Relaxed structures: amorphous SiO2/HfO2 with an oxide layer of 75% Ba and 25% Be

Each slab has the added oxide between SiO2 below and HfO2 above. Learned potentials melted, quenched and relaxed it. DFT then relaxed only its middle, for up to 12 steps.

A slab (Ba6Be2Hf24O104Si24), relaxed in r2SCAN:
160
Lattice="10.5 0 0 0 10.5 0 0 0 29" pbc="T T F"
O 4.413 2.258 5.216
O 3.94 5.146 5.266
O 2.058 3.404 5.405
O 4.41 7.723 5.521
O 5.436 10.142 5.608
O 2.868 0.084 5.677
O 1.858 6.798 5.676
O 9.622 7.086 5.724
Si 3.628 3.621 5.75
O 0.536 1.276 5.914
O 7.02 7.79 5.882
Si 4.308 0.776 5.965
Si 3.434 6.524 6.002
O 0.703 9.109 6.095
O 10.113 3.799 6.246
Si 5.616 8.594 6.171
Si 0.883 2.815 6.334
O 7.891 5.193 6.355
Si 0.564 7.515 6.352
Si 1.424 10.497 6.414
Si 8.194 6.815 6.476
Si 8.693 3.921 7.019
O 8.135 2.381 7.067
O 3.928 3.719 7.339
O 4.317 1.161 7.557
O 3.536 6.479 7.612
O 5.439 8.671 7.788
O 1.507 2.741 7.851
O 0.491 7.145 7.949
O 1.609 0.13 8.036
O 6.822 0.281 8.085
O 8.406 7.182 8.056
Si 4.563 2.6 8.294
Si 7.302 1.797 8.351
O 6.127 2.892 8.392
O 8.848 4.271 8.58
Si 1.221 1.483 8.838
Si 6.03 9.64 8.939
Si 9.74 7.282 8.995
Si 3.481 6.613 9.225
O 10.293 1.148 9.568
O 2.739 7.993 9.809
O 9.695 8.637 9.841
O 4.704 9.875 9.843
O 7.717 1.947 9.932
O 4.355 2.429 9.879
O 2.919 5.26 9.89
Si 8.627 4.855 10.027
O 4.906 7.083 9.957
O 7.117 9.078 9.993
O 9.573 6.129 10.144
O 1.994 1.875 10.176
O 7.064 4.601 10.49
Si 4.153 8.489 10.527
Si 8.457 8.99 10.919
Si 3.29 2.174 11.06
Si 7.401 3.036 11.099
Si 10.369 0.661 11.164
O 9.054 3.719 11.168
O 0.96 4.35 11.3
Si 2.482 4.941 11.466
O 8.929 10.456 11.484
O 1.044 10.186 11.648
O 3.304 3.567 11.913
O 3.418 0.984 12.124
O 8.341 7.91 12.06
O 4.438 8.56 12.077
O 10.45 1.954 12.181
Si 10.402 3.587 12.228
O 2.598 6.164 12.426
O 6.804 2.613 12.464
Be 2.282 10.431 12.533
Ba 6.115 6.576 12.679
Ba 0.531 7.679 12.992
Be 4.082 9.204 13.421
O 10.026 4.149 13.623
O 2.624 9.519 13.699
Ba 4.675 1.822 14.306
Ba 8.731 1.937 14.457
O 5.181 9.436 14.463
O 4.953 5.788 14.656
O 0.895 2.055 15.282
O 0.166 7.342 15.45
O 7.456 8.501 15.524
O 9.965 10.001 15.496
O 6.523 3.3 15.731
Si 6.237 9.567 15.705
O 6.695 0.64 15.779
Ba 3.079 7.72 16.04
O 3.446 3.532 16.07
Hf 5.071 4.684 16.203
Hf 9.289 8.311 16.334
Hf 1.345 3.689 16.485
Hf 0.488 0.741 16.661
O 9.876 4.052 16.934
O 5.375 9.22 17.063
O 9.06 1.253 17.297
Hf 6.918 2.282 17.438
O 1.929 5.456 17.415
O 5.029 6.32 17.373
O 1.783 9.87 17.364
O 1.401 2.318 17.853
O 8.95 6.562 17.879
O 5.857 3.966 18.177
O 5.6 1.129 18.259
O 9.058 9.226 18.267
Hf 9.173 4.566 18.657
O 3.106 7.779 18.797
O 8.245 2.752 19.026
Hf 5.558 9.7 18.969
Hf 5.624 5.917 19.157
Hf 1.948 6.197 19.218
Hf 1.883 9.304 19.235
Hf 9.005 0.762 19.255
Ba 3.615 2.499 19.261
O 6.619 7.872 19.274
Hf 8.698 7.633 19.465
O 0.536 7.767 19.463
O 0.316 0.106 19.803
O 0.256 5.005 19.774
O 3.755 5.224 19.812
O 7.533 5.435 19.777
O 3.738 10.219 19.771
O 7.308 10.404 19.834
O 2.033 1.308 21.445
O 5.535 1.306 21.442
O 9.035 1.306 21.443
O 5.533 6.557 21.447
O 2.034 6.559 21.452
O 9.038 6.555 21.45
O 2.036 4.033 21.645
O 5.535 4.032 21.643
O 9.037 4.031 21.642
O 2.036 9.281 21.642
O 5.536 9.28 21.64
O 9.04 9.279 21.642
Hf 0.286 5.147 21.936
Hf 3.785 5.147 21.935
Hf 7.287 5.144 21.933
Hf 0.287 10.395 21.929
Hf 3.786 10.395 21.927
Hf 7.289 10.394 21.927
Hf 2.035 2.559 23.031
Hf 5.535 2.557 23.028
Hf 9.036 2.557 23.029
Hf 2.036 7.811 23.035
Hf 5.537 7.81 23.031
Hf 9.038 7.809 23.033
O 0.283 1.263 23.401
O 3.788 1.264 23.398
O 7.286 1.265 23.396
O 0.284 6.514 23.411
O 3.791 6.516 23.407
O 7.284 6.516 23.402
O 0.286 3.704 23.459
O 3.785 3.705 23.458
O 7.286 3.705 23.456
O 0.288 8.956 23.458
O 3.785 8.957 23.455
O 7.288 8.957 23.454

A slab (Ba6Be2Hf24O104Si24), relaxed in r2SCAN:
160
Lattice="10.5 0 0 0 10.5 0 0 0 29" pbc="T T F"
O 0.461 9.756 5.072
O 0.655 1.933 5.178
O 9.621 7.134 5.267
O 3.019 0.403 5.505
O 9.746 4.379 5.571
Si 1.363 0.512 5.681
Si 9.87 8.713 5.766
O 8.379 9.39 5.755
Si 10.28 2.947 6.162
Si 9.252 5.818 6.215
O 5.738 10.232 6.185
O 7.651 5.815 6.62
O 3.642 8.702 6.623
Si 4.124 10.233 6.562
O 8.962 2.128 6.7
O 4.944 6.432 6.699
Si 7.14 9.61 6.813
O 2.16 6.698 7.162
O 0.056 8.493 7.219
O 1.25 0.537 7.298
Si 3.674 7.267 7.334
Si 6.43 6.566 7.413
O 0.745 3.134 7.478
O 6.796 8.162 7.476
O 10.139 5.967 7.571
Si 0.728 7.141 7.814
O 7.773 0.113 7.926
O 4.055 0.388 8.056
Si 8.644 1.46 8.152
Si 0.999 1.764 8.335
O 6.143 5.999 8.935
O 3.961 7.389 8.929
O 10.047 1.433 9.038
O 7.607 2.307 9.103
O 2.295 1.931 9.294
O 0.723 7.428 9.433
Si 3.669 0.935 9.543
O 8.704 8.469 9.721
Si 5.233 6.98 9.886
O 5.052 1.761 9.987
O 6.012 8.395 10.071
Si 6.654 1.636 10.287
Si 9.846 7.463 10.386
O 7.19 0.128 10.485
Si 7.401 9.036 10.541
O 9.341 5.995 10.674
O 3.223 10.459 10.697
O 4.78 6.407 11.277
Ba 9.871 3.788 11.427
O 7.115 2.428 11.615
O 10.269 8.235 11.803
Ba 2.87 8.198 11.982
O 7.65 8.579 12.065
Si 9.046 8.392 12.934
Ba 2.906 1.133 13.151
Ba 6.433 6.006 13.187
Si 7.175 2.684 13.26
O 8.294 3.841 13.371
O 4.618 10.047 13.504
O 5.715 3.258 13.637
O 1.093 3.912 13.747
O 8.765 7.048 13.712
O 9.217 9.779 13.779
O 1.742 9.366 13.919
O 7.643 1.328 14.043
O 3.061 5.754 14.331
O 4.842 7.693 14.564
O 6.843 9.313 14.737
O 3.358 3.138 14.832
Si 2.284 4.346 14.782
Si 5.209 9.328 14.794
Si 8.031 10.389 14.753
Be 4.891 3.065 14.93
Ba 9.74 5.401 15.175
Si 3.794 6.758 15.446
Si 1.51 8.892 15.434
O 0.176 7.96 15.691
Ba 10.49 1.956 15.862
O 2.682 7.816 15.921
O 5.631 2.541 16.111
O 8.597 0.145 16.234
O 1.548 4.626 16.231
O 4.784 9.894 16.238
O 8.287 3.448 16.353
O 4.688 5.822 16.4
O 1.417 10.226 16.386
Si 6.944 2.803 16.929
Be 10.146 7.897 17.078
O 9.832 6.585 17.889
O 7.089 1.531 17.99
O 6.588 3.929 18.118
O 10.15 9.062 18.095
O 3.137 1.085 18.234
O 3.297 3.841 18.183
O 3.069 9.063 18.246
Hf 4.729 10.181 18.237
O 10.239 1.173 18.252
O 10.189 4.018 18.266
O 3.076 6.349 18.331
O 6.761 6.405 18.305
O 6.686 9.375 18.254
Hf 1.587 4.908 18.381
Hf 4.853 5.222 18.422
Hf 8.448 10.353 18.414
Hf 1.455 10.3 18.501
Hf 8.401 5.073 18.598
Hf 3.269 2.439 19.713
Hf 6.646 7.833 19.718
Hf 6.624 2.468 19.829
Hf 10.211 2.5 19.768
Hf 3.107 7.712 19.769
Hf 10.148 7.673 19.774
O 1.506 3.53 19.904
O 4.87 8.822 19.862
O 8.454 8.823 19.927
O 5.047 1.039 20.028
O 4.976 3.631 19.992
O 8.376 3.581 19.97
O 1.331 8.826 19.992
O 1.253 6.236 20.089
O 1.417 1.042 20.205
O 8.402 1.018 20.161
O 8.543 6.242 20.212
O 4.904 6.329 20.163
O 3.174 7.411 21.849
O 6.677 7.413 21.848
O 10.176 7.412 21.847
O 3.171 2.161 21.851
O 6.673 2.162 21.851
O 10.174 2.16 21.854
O 3.174 4.884 22.047
O 6.672 4.884 22.046
O 10.171 4.884 22.048
O 3.173 10.134 22.044
O 6.675 10.136 22.046
O 10.173 10.133 22.047
Hf 1.423 0.748 22.335
Hf 4.924 0.749 22.333
Hf 8.425 0.749 22.337
Hf 1.423 5.998 22.331
Hf 4.923 6 22.332
Hf 8.421 5.998 22.334
Hf 3.173 3.412 23.436
Hf 6.671 3.412 23.436
Hf 10.172 3.412 23.438
Hf 3.173 8.662 23.433
Hf 6.674 8.663 23.433
Hf 10.173 8.66 23.435
O 1.423 2.116 23.808
O 4.922 2.116 23.806
O 8.424 2.117 23.808
O 1.423 7.366 23.802
O 4.926 7.368 23.804
O 8.424 7.367 23.805
O 1.423 4.558 23.859
O 4.923 4.558 23.86
O 8.419 4.558 23.862
O 1.424 9.807 23.861
O 4.923 9.808 23.858
O 8.423 9.809 23.863

A slab (Ba6Be2Hf24O104Si24), relaxed in r2SCAN:
160
Lattice="10.5 0 0 0 10.5 0 0 0 29" pbc="T T F"
O 3.448 8.718 5.071
O 0.634 7.739 5.226
O 6.03 9.548 5.201
O 8.596 8.468 5.56
O 4.009 0.845 5.668
O 7.993 0.663 5.833
Si 2.166 7.961 5.797
Si 4.506 9.771 5.783
O 9.42 3.087 5.951
O 9.349 5.873 6.043
O 2.666 6.396 6.023
Si 7.485 9.611 5.974
O 3.148 3.468 6.135
Si 9.773 7.464 6.116
O 10.472 0.589 6.217
Si 9.185 1.55 6.511
Si 3.411 1.947 6.73
Si 2.521 4.906 6.731
Si 9.834 4.478 6.756
O 0.948 4.583 6.905
O 1.863 9.152 6.912
Si 1.078 0.036 7.273
O 2.069 1.305 7.388
O 4.611 9.432 7.38
O 7.209 9.273 7.537
O 10.144 7.732 7.692
O 4.399 2.02 8.028
O 8.902 1.745 8.111
O 3.348 5.159 8.089
O 9.188 4.302 8.245
Si 5.838 8.989 8.335
O 0.243 10.16 8.613
O 5.655 7.423 8.723
Si 10.256 8.65 9.022
Si 4.271 2.073 9.643
Si 9.395 1.992 9.652
O 0.522 2.195 9.704
Si 8.706 4.806 9.69
Si 3.195 4.928 9.654
O 7.252 5.502 9.677
O 5.735 9.935 9.654
O 8.857 8.825 9.785
O 2.97 3.327 9.981
Si 5.898 6.352 9.98
O 0.815 7.903 10.016
O 3.049 1.039 10.17
O 4.603 5.41 10.186
O 1.86 5.558 10.218
O 5.559 2.562 10.315
O 8.742 3.336 10.382
O 9.726 5.822 10.445
O 8.806 0.845 10.605
Si 1.863 2.123 10.641
Si 0.684 6.476 10.8
Si 8.762 9.806 11.129
Si 5.729 9.884 11.291
O 6.016 6.859 11.526
O 4.519 8.834 11.683
O 7.264 9.443 11.688
O 9.9 9.396 12.131
O 5.373 0.648 12.151
O 1.555 2.056 12.165
O 0.832 6.564 12.386
Ba 7.066 2.899 12.517
Si 4.875 7.516 12.596
Ba 1.837 9.915 12.689
O 3.439 6.797 12.809
Ba 8.36 7.267 13.177
Be 5.158 0.814 13.649
Si 1.977 6.662 13.659
O 8.917 1.626 13.921
O 7.669 4.973 13.891
O 5.701 7.832 13.902
O 5.059 2.302 14.012
O 1.582 8.035 14.383
O 1.985 5.35 14.541
Ba 0.531 3.11 14.855
O 5.26 10.408 14.861
O 8.14 9.769 15.153
Si 8.489 0.88 15.276
O 7.603 7.207 15.61
Hf 6.311 8.845 15.697
Hf 7.512 5.167 15.839
Hf 5.304 2.082 15.897
O 7.195 1.589 15.97
O 3.048 2.216 16.1
O 9.393 4.652 16.192
O 9.745 1.025 16.341
O 5.772 4.038 16.277
Ba 10.047 8.368 16.602
Ba 3.606 5.559 16.65
O 4.858 7.911 16.781
O 4.489 0.558 17.448
Si 2.97 1.258 17.383
O 1.712 0.273 17.635
O 7.774 5.849 17.85
O 6.708 9.48 17.891
O 0.421 6.323 17.995
O 8.414 2.991 18.114
O 0.56 3.144 18.087
Hf 9.789 1.453 18.344
Hf 9.58 4.766 18.27
Hf 4.674 8.938 18.493
O 9.672 9.925 18.624
O 3.263 2.183 18.748
O 2.801 8.018 18.715
O 2.842 4.952 19.097
Be 4.385 1.136 19.284
Hf 1.631 6.545 19.552
Hf 7.843 9.702 19.577
Hf 1.621 9.898 19.591
O 3.587 10.308 19.632
Hf 7.16 3.015 19.729
Hf 1.83 3.318 19.651
Hf 7.13 6.322 19.688
O 8.348 1.228 19.839
O 8.377 7.872 19.867
O 0.742 1.27 20.018
O 5.674 1.494 20.002
O 8.409 4.72 20.01
O 5.661 8.035 19.974
O 5.851 4.651 20.064
O 0.48 4.787 20.134
O 0.66 8.251 20.179
O 1.742 2.977 21.759
O 6.992 2.967 21.76
O 1.744 6.465 21.754
O 6.994 6.469 21.757
O 1.744 9.968 21.758
O 6.995 9.963 21.759
O 9.718 6.469 21.947
O 4.467 2.966 21.953
O 9.715 2.971 21.95
O 4.469 6.466 21.95
O 4.468 9.965 21.95
O 9.72 9.971 21.953
Hf 0.333 1.222 22.243
Hf 5.583 1.216 22.244
Hf 0.335 4.72 22.24
Hf 5.584 4.718 22.243
Hf 0.335 8.217 22.238
Hf 5.587 8.216 22.243
Hf 2.998 2.968 23.341
Hf 8.249 2.968 23.343
Hf 2.999 6.465 23.339
Hf 8.252 6.466 23.34
Hf 3 9.965 23.341
Hf 8.25 9.966 23.342
O 1.706 1.223 23.712
O 6.955 1.217 23.713
O 1.707 4.723 23.716
O 6.958 4.72 23.713
O 1.708 8.217 23.71
O 6.959 8.218 23.717
O 4.146 1.214 23.766
O 9.396 1.219 23.768
O 4.149 4.716 23.767
O 9.399 4.718 23.766
O 4.148 8.215 23.767
O 9.4 8.216 23.763

A slab (Ba6Be2Hf24O104Si24), relaxed in r2SCAN:
160
Lattice="10.5 0 0 0 10.5 0 0 0 29" pbc="T T F"
O 0.962 0.732 5.336
O 6.463 9.793 5.282
O 8.982 10.395 5.343
O 8.366 7.775 5.52
O 3.79 0.089 5.564
O 9.45 2.54 5.584
O 7.145 3.904 5.663
Si 9.97 1.032 5.943
O 9.337 5.275 5.893
Si 7.912 9.303 5.861
O 4.889 5.607 5.966
O 4.597 8.189 6.011
Si 5.062 9.721 6.12
Si 2.286 0.317 6.2
O 4.737 3.018 6.206
Si 8.681 3.822 6.231
Si 5.747 4.28 6.398
Si 9.066 6.73 6.575
Si 4.341 6.861 6.871
O 0.046 7.358 6.905
O 1.889 9.407 6.912
O 2.49 1.681 7.073
O 2.732 6.909 7.217
Si 3.699 2.698 7.396
Si 1.471 7.931 7.469
O 7.829 9.237 7.495
O 9.979 0.842 7.559
O 5.452 10.163 7.659
O 8.011 6.479 7.835
O 8.748 3.639 7.851
O 3.157 4.156 7.936
O 6.177 4.528 7.949
O 5.326 6.929 8.181
Si 6.807 9.943 8.55
O 4.516 2.015 8.615
O 0.675 4.201 8.575
Si 6.609 5.971 8.555
O 7.734 0.727 9.044
O 1.273 8.101 9.023
Si 9.392 0.757 9.056
Si 9.758 3.708 9.095
Si 2.169 4.106 9.241
O 9.678 2.211 9.789
O 2.247 2.59 9.789
O 10.043 10.008 9.825
O 6.348 9.184 9.851
Si 3.581 1.69 10.051
O 6.731 5.859 10.14
O 9.319 4.749 10.237
Si 0.374 8.654 10.226
O 2.967 0.189 10.268
O 2.468 5.132 10.463
O 9.785 7.494 10.539
Ba 6.664 2.733 10.862
Si 9.664 6.041 11.239
O 4.448 2.095 11.291
O 1.498 8.798 11.358
Si 5.906 9.23 11.424
O 4.29 8.889 11.55
Si 2.858 9.665 11.545
Si 6.818 6.293 11.742
O 0.497 5.681 12.034
O 6.573 7.86 11.977
Si 2.027 5.069 12.084
O 8.356 6.008 12.141
O 6.373 0.001 12.23
O 1.887 3.522 12.499
O 5.767 5.445 12.545
Ba 9.879 2.898 12.731
O 0.066 0.408 12.847
O 2.687 10.19 13.071
O 2.886 5.86 13.211
O 6.829 3.185 13.352
Be 5.684 4.225 13.489
Si 1.272 0.226 13.859
Be 2.127 3.059 13.977
O 4.303 3.841 14.091
Ba 4.804 1.224 14.213
O 1.88 1.639 14.428
Ba 5.154 7.773 14.461
O 9.038 4.919 14.566
Ba 8.371 10.088 14.601
Si 3.284 4.992 14.662
O 7.704 7.649 14.744
O 9.105 2.042 14.836
O 1.962 4.157 15.054
O 0.877 9.778 15.129
Hf 7.793 3.406 15.259
O 6.566 5.205 15.665
O 3.957 5.972 15.715
Hf 8.396 6.286 15.844
O 5.847 9.76 15.816
O 6.265 2.295 15.966
Ba 0.441 2.395 16.73
O 8.862 3.982 16.997
O 9.3 0.085 17.078
O 9.604 7.613 17.055
Hf 0.477 9.215 17.052
Hf 5.441 5.606 17.349
O 4.128 0.746 17.413
O 4.124 3.953 17.377
O 2.036 8.165 17.537
O 4.864 7.605 17.555
Hf 5.533 9.599 17.73
Hf 5.439 2.365 17.756
O 7.381 6.327 17.812
O 1.307 0.182 18.059
O 6.632 0.884 18.395
O 6.49 3.965 18.46
O 7.246 9.019 18.68
Hf 8.498 0.333 18.853
O 1.854 2.566 18.873
Hf 8.406 4.11 18.897
O 1.968 5.811 18.895
Hf 3.208 7.415 18.892
Hf 8.622 7.535 18.875
Hf 2.876 0.793 19.014
Hf 2.968 4.17 19.051
O 9.237 2.272 19.291
O 4.506 5.756 19.38
O 9.757 9.218 19.406
O 4.066 9.386 19.377
O 4.331 2.321 19.532
O 9.454 5.745 19.473
O 3.132 0.536 21.097
O 8.385 0.542 21.082
O 3.133 4.025 21.103
O 8.385 4.037 21.083
O 3.135 7.524 21.096
O 8.387 7.535 21.08
O 0.41 0.538 21.292
O 5.655 0.537 21.28
O 0.41 4.036 21.295
O 5.657 4.035 21.286
O 0.413 7.538 21.287
O 5.659 7.534 21.276
Hf 4.538 2.285 21.582
Hf 9.794 2.288 21.574
Hf 4.54 5.784 21.581
Hf 9.796 5.788 21.57
Hf 4.542 9.284 21.573
Hf 9.797 9.287 21.571
Hf 1.877 0.533 22.683
Hf 7.126 0.538 22.665
Hf 1.875 4.032 22.687
Hf 7.129 4.038 22.668
Hf 1.877 7.533 22.681
Hf 7.128 7.537 22.662
O 8.416 2.291 23.039
O 8.417 5.791 23.034
O 3.169 9.279 23.044
O 8.416 9.288 23.032
O 0.725 2.285 23.111
O 3.169 2.278 23.061
O 5.977 2.287 23.102
O 0.725 5.788 23.108
O 3.168 5.782 23.055
O 5.978 5.791 23.102
O 0.726 9.285 23.109
O 5.977 9.287 23.095

A slab (Ba6Be2Hf24O104Si24), relaxed in r2SCAN:
160
Lattice="10.5 0 0 0 10.5 0 0 0 29" pbc="T T F"
O 3.967 4.629 5.06
O 3.258 1.998 5.295
O 1.226 3.705 5.351
O 4.621 7.228 5.393
Si 2.859 3.557 5.655
O 6.643 5.344 5.723
Si 5.016 5.669 5.807
O 9.648 1.973 6.123
O 9.304 4.615 6.103
O 6.356 9.007 6.057
O 3.869 9.921 6.112
O 8.404 7.239 6.161
Si 10.417 3.417 6.333
Si 4.815 8.59 6.327
O 8.76 9.915 6.284
Si 3.644 0.997 6.542
Si 8.084 5.656 6.488
Si 7.81 8.662 6.689
Si 8.967 0.831 7.072
O 5.014 1.647 7.13
O 2.965 3.715 7.266
O 4.716 5.544 7.385
O 7.546 1.38 7.63
O 2.458 1.23 7.684
O 0.539 3.223 7.852
O 4.599 8.04 7.856
O 2.336 6.853 8.04
O 8.011 5.58 8.116
Si 2.073 2.758 8.218
Si 6.07 1.26 8.277
Si 3.93 6.607 8.282
O 7.625 8.585 8.322
O 9.85 0.458 8.366
O 5.637 10.237 8.646
O 10.43 6.488 8.84
O 0.984 8.976 8.932
Si 1.228 7.37 9.18
Si 8.941 5.868 9.389
Si 6.685 9.324 9.409
Si 0.002 10.063 9.557
O 6.031 2.061 9.654
O 2.528 3.17 9.693
O 4.686 6.246 9.761
O 9.374 4.628 10.322
O 7.653 6.508 10.281
O 5.821 8.346 10.309
O 9.584 9.046 10.495
O 7.432 10.265 10.496
Si 6.045 6.757 10.566
O 0.674 0.543 10.671
O 1.616 7.239 10.695
Si 6 2.472 11.228
Si 3.097 3.483 11.213
O 4.741 3.463 11.281
O 7.385 3.254 11.537
Ba 3.323 8.892 11.475
Si 8.498 9.654 11.549
Si 8.905 3.838 11.694
O 2.761 4.974 11.743
O 9.99 2.64 11.861
Si 0.082 1.153 12.104
O 2.448 2.372 12.098
O 5.93 6.73 12.191
O 9.198 0.279 12.424
O 5.852 1.3 12.356
O 7.995 8.439 12.494
Ba 0.012 6.84 12.698
O 8.982 4.798 12.954
O 5.603 9.267 13.04
O 3.528 0.265 13.178
Si 6.551 7.94 13.167
Si 2.825 5.566 13.287
O 3.011 7.179 13.298
O 0.954 0.943 13.412
Be 2.506 1.496 13.364
Si 5.107 0.305 13.457
O 1.398 5.269 13.985
O 4.025 4.888 14.167
O 6.725 7.38 14.623
O 2.939 2.388 14.745
Ba 6.958 4.66 14.762
Ba 0.323 3.185 14.881
O 5.35 0.578 15.007
Be 3.937 3.582 14.981
Ba 4.205 7.206 15.756
O 8.816 3.79 16.046
O 4.999 3.41 16.061
Hf 3.702 1.101 16.206
O 2.422 10.125 16.427
Ba 8.727 8.895 16.952
O 6.959 5.13 17.618
O 0.391 7.691 17.695
O 4.647 0.39 17.8
O 3.201 2.451 17.759
O 3.468 5.2 17.76
O 6.62 7.74 17.792
O 0.221 2.593 17.873
O 0.176 5.061 17.86
O 7.037 2.644 17.976
Hf 8.844 3.794 17.984
Hf 5.381 3.948 18.02
O 3.655 8.153 18.069
Hf 1.675 9.157 18.141
O 10.42 10.282 18.238
Hf 1.819 4.016 18.368
O 7.301 10.258 18.459
Hf 5.524 9.235 18.624
Hf 7.084 6.466 19.347
Hf 0.251 1.307 19.409
Hf 0.014 6.546 19.372
O 2.066 0.129 19.498
Hf 3.686 1.293 19.501
Hf 6.953 1.361 19.494
O 8.76 5.24 19.466
O 5.285 5.381 19.542
Hf 3.562 6.556 19.459
O 8.871 2.25 19.794
O 5.242 2.701 19.796
O 1.852 5.391 19.796
O 8.813 7.743 19.81
O 1.873 2.651 19.943
O 1.777 7.906 19.89
O 5.338 7.821 20.029
O 5.294 0.105 20.124
O 0.076 1.444 21.58
O 3.581 1.445 21.584
O 7.078 1.447 21.583
O 0.079 6.694 21.58
O 3.58 6.695 21.583
O 7.074 6.695 21.585
O 0.08 3.97 21.775
O 3.582 3.972 21.776
O 7.075 3.973 21.777
O 0.079 9.222 21.775
O 3.581 9.221 21.776
O 7.077 9.223 21.774
Hf 1.831 2.856 22.063
Hf 5.328 2.854 22.067
Hf 8.828 2.856 22.064
Hf 1.829 8.107 22.062
Hf 5.329 8.105 22.066
Hf 8.828 8.107 22.064
Hf 0.08 0.194 23.164
Hf 3.581 0.191 23.167
Hf 7.079 0.192 23.167
Hf 0.08 5.441 23.163
Hf 3.581 5.441 23.166
Hf 7.078 5.441 23.169
O 1.825 1.487 23.537
O 5.333 1.485 23.543
O 8.831 1.486 23.539
O 1.826 6.735 23.533
O 5.329 6.734 23.541
O 8.831 6.733 23.534
O 1.832 4.293 23.59
O 5.327 4.291 23.598
O 8.828 4.292 23.59
O 1.831 9.546 23.588
O 5.33 9.543 23.594
O 8.828 9.544 23.59

A slab (Ba6Be2Hf24O104Si24), relaxed in r2SCAN:
160
Lattice="10.5 0 0 0 10.5 0 0 0 30" pbc="T T F"
O 2.502 4.258 5.457
O 5.231 5.897 5.68
O 10.445 3.09 5.876
Si 3.899 4.96 6.107
O 7.493 2.953 6.301
O 7.966 6.501 6.336
O 4.702 3.563 6.435
Si 1.437 3.488 6.471
Si 9.06 3.06 6.816
Si 6.396 6.218 6.824
O 0.376 6.528 6.849
O 2.119 2.193 7.135
O 3.147 6.063 7.08
Si 6.14 3.351 7.184
Si 9.309 6.097 7.219
O 9.16 4.525 7.461
O 5.918 7.503 7.679
O 9.197 1.808 7.85
O 1.319 4.409 7.83
O 6.425 4.864 7.761
Si 1.668 5.991 7.77
O 5.834 2.175 8.253
O 5.696 10.062 8.418
O 3.481 0.656 8.499
Si 2.323 1.757 8.687
O 9.209 6.753 8.667
Si 6.169 8.598 8.839
Si 5.029 0.92 8.918
O 7.749 8.847 9.03
O 0.892 1.212 9.209
O 1.892 6.64 9.25
Si 9.854 1.72 9.332
O 2.442 3.002 9.729
Si 8.687 7.766 9.776
O 9.073 0.678 10.281
O 10.303 2.968 10.31
O 5.537 8.17 10.281
O 5.287 1.169 10.509
O 9.782 8.632 10.539
Si 1.709 6.708 10.837
O 5.505 5.647 10.85
O 7.789 6.968 10.9
Si 1.349 2.776 10.967
Si 6.205 7.045 11.236
O 4.315 3.444 11.299
O 0.274 6.085 11.298
O 2.893 5.747 11.38
O 1.939 8.187 11.408
Si 9.37 10.006 11.393
Si 4.263 4.992 11.637
O 2.069 1.54 11.733
Si 5.244 2.209 11.753
O 1.188 3.834 12.2
O 0.263 10.162 12.234
O 6.686 2.786 12.285
O 8.985 4.409 12.329
Si 0.016 4.939 12.448
O 8.158 9.755 12.38
Si 1.433 9.108 12.664
O 6.03 7.201 12.859
O 4.448 1.465 12.968
Si 2.808 1.1 13.139
Si 7.813 3.643 13.205
O 4.494 5.111 13.248
O 2.716 9.97 13.151
Ba 8.684 7.573 13.704
O 0.871 8.156 13.828
O 7.04 4.987 13.86
O 0.315 5.601 13.883
Si 5.707 5.954 13.966
O 8.406 2.735 14.332
O 2.176 1.793 14.408
Ba 6.795 0.446 14.47
Be 1.035 6.829 14.562
Ba 2.678 4.188 15.057
O 5.326 6.394 15.405
O 1.818 6.552 15.842
O 7.694 8.843 15.867
O 4.536 0.084 15.981
O 6.359 2.295 16.173
O 9.47 6.936 16.22
Ba 0.837 1.363 16.661
Ba 7.954 4.144 16.66
Ba 3.902 8.251 16.815
Si 8.847 8.342 16.856
O 0.345 4.126 16.971
O 10.078 9.394 17.012
Hf 4.951 1.543 17.16
O 3.435 2.917 17.171
Hf 0.496 6.081 17.312
O 8.428 8.005 18.47
O 5.624 0.327 18.649
O 9.347 5.552 18.602
O 1.083 7.599 18.621
O 1.499 10.433 18.713
O 8.859 2.726 18.848
O 5.434 8.046 18.826
O 1.533 2.572 19.002
Hf 3.329 3.752 19.028
O 1.696 5.163 19.035
O 8.613 10.472 18.956
O 5.333 2.977 19.082
Hf 10.415 9.348 19.109
O 4.261 5.477 19.193
Hf 10.437 3.866 19.349
Hf 6.915 9.37 19.32
Be 6.447 3.814 19.956
O 6.881 5.316 20.115
Hf 8.636 6.46 20.32
Hf 5.17 6.778 20.307
Hf 1.726 1.124 20.43
Hf 8.676 1.389 20.43
Hf 1.47 6.682 20.429
O 3.517 0.273 20.536
Hf 5.179 1.317 20.478
O 10.411 0.156 20.703
O 10.326 5.362 20.845
O 7.045 7.888 20.843
O 10.3 7.937 20.775
O 6.867 0.155 20.857
O 6.953 2.73 20.927
O 3.397 2.825 20.853
O 3.307 7.521 20.856
O 10.354 2.655 20.967
O 1.64 1.495 22.554
O 5.137 1.495 22.554
O 8.639 1.497 22.553
O 1.641 6.745 22.556
O 5.138 6.745 22.557
O 8.642 6.746 22.556
O 8.645 4.024 22.748
O 1.644 9.271 22.75
O 8.644 9.272 22.747
O 1.645 4.022 22.751
O 5.144 4.021 22.75
O 5.143 9.271 22.75
Hf 3.394 2.907 23.04
Hf 6.894 2.908 23.038
Hf 10.394 2.909 23.038
Hf 3.393 8.157 23.042
Hf 6.893 8.159 23.039
Hf 10.393 8.158 23.04
Hf 1.644 0.244 24.138
Hf 5.144 0.244 24.138
Hf 8.645 0.244 24.136
Hf 1.646 5.493 24.14
Hf 5.146 5.492 24.14
Hf 8.645 5.493 24.14
O 3.39 1.537 24.513
O 6.891 1.538 24.509
O 10.391 1.538 24.509
O 3.391 6.787 24.515
O 6.891 6.787 24.512
O 10.393 6.788 24.513
O 3.397 4.345 24.565
O 6.896 4.346 24.564
O 10.395 4.346 24.564
O 3.394 9.595 24.564
O 6.895 9.597 24.563
O 10.394 9.596 24.564
